Relaxed crystal structures

Sr4Bi6Se13 (P21/m), relaxed in r2SCAN+rVV10:
{"group": "P2_1/m", "cell": {"a": 17.046, "b": 4.228, "c": 18.516, "beta": 90.63}, "sites": [["Sr", "2e", 0.0109, 0.25, 0.2538], ["Sr", "2e", 0.2702, 0.25, 0.3197], ["Sr", "2e", 0.4846, 0.25, 0.1592], ["Sr", "2e", 0.7426, 0.25, 0.2299], ["Bi", "2e", 0.0836, 0.25, 0.9224], ["Bi", "2e", 0.1066, 0.25, 0.5182], ["Bi", "2e", 0.3296, 0.25, 0.978], ["Bi", "2e", 0.5093, 0.25, 0.619], ["Bi", "2e", 0.6873, 0.25, 0.4554], ["Bi", "2e", 0.8264, 0.25, 0.8806], ["Se", "2e", 0.04, 0.25, 0.0901], ["Se", "2e", 0.1169, 0.25, 0.778], ["Se", "2e", 0.2347, 0.25, 0.6266], ["Se", "2e", 0.2809, 0.25, 0.1392], ["Se", "2e", 0.3768, 0.25, 0.8356], ["Se", "2e", 0.3941, 0.25, 0.461], ["Se", "2e", 0.5698, 0.25, 0.9832], ["Se", "2e", 0.5797, 0.25, 0.3216], ["Se", "2e", 0.6059, 0.25, 0.7363], ["Se", "2e", 0.8005, 0.25, 0.0563], ["Se", "2e", 0.8046, 0.25, 0.5622], ["Se", "2e", 0.858, 0.25, 0.7368], ["Se", "2e", 0.9776, 0.25, 0.4123]]}

Bi4Si3Se12 (I-43d), relaxed in r2SCAN+rVV10:
{"group": "I-43d", "cell": {"a": 12.911}, "sites": [["Bi", "16c", 0.0823, 0.0823, 0.0823], ["Si", "12a", 0.375, 0, 0.25], ["Se", "48e", 0.1024, 0.1269, 0.2997]]}

Rb3BiSe3 (R3m), relaxed in r2SCAN+rVV10:
{"group": "R3m", "cell": {"a": 11.208, "c": 7.017}, "sites": [["Bi", "3a", 0, 0, 0], ["Rb", "9b", 0.1474, 0.8526, 0.3491], ["Se", "9b", 0.1244, 0.8756, 0.842]]}

BiB2Se4 (P4/nnc), relaxed in r2SCAN+rVV10:
{"group": "P4/nnc", "origin": 1, "cell": {"a": 7.515, "c": 11.029}, "sites": [["B", "4c", 0.5, 0, 0], ["B", "4d", 0.5, 0, 0.25], ["Bi", "4e", 0, 0, 0.1403], ["Se", "16k", 0.3619, 0.1521, 0.1248]]}
